Relaxed crystal structures

Rb2Ca2(SO4)3 (P213), relaxed in r2SCAN:
{"group": "P2_13", "cell": {"a": 10.609}, "sites": [["Rb", "4a", 0.0499, 0.0499, 0.0499], ["Rb", "4a", 0.8153, 0.8153, 0.8153], ["Ca", "4a", 0.3309, 0.3309, 0.3309], ["Ca", "4a", 0.5915, 0.5915, 0.5915], ["S", "12b", 0.0105, 0.2237, 0.3754], ["O", "12b", -0.0001, 0.0927, 0.3285], ["O", "12b", 0.0102, 0.0675, 0.7401], ["O", "12b", 0.0371, 0.8113, 0.2219], ["O", "12b", 0.0935, 0.8573, 0.7533]]}
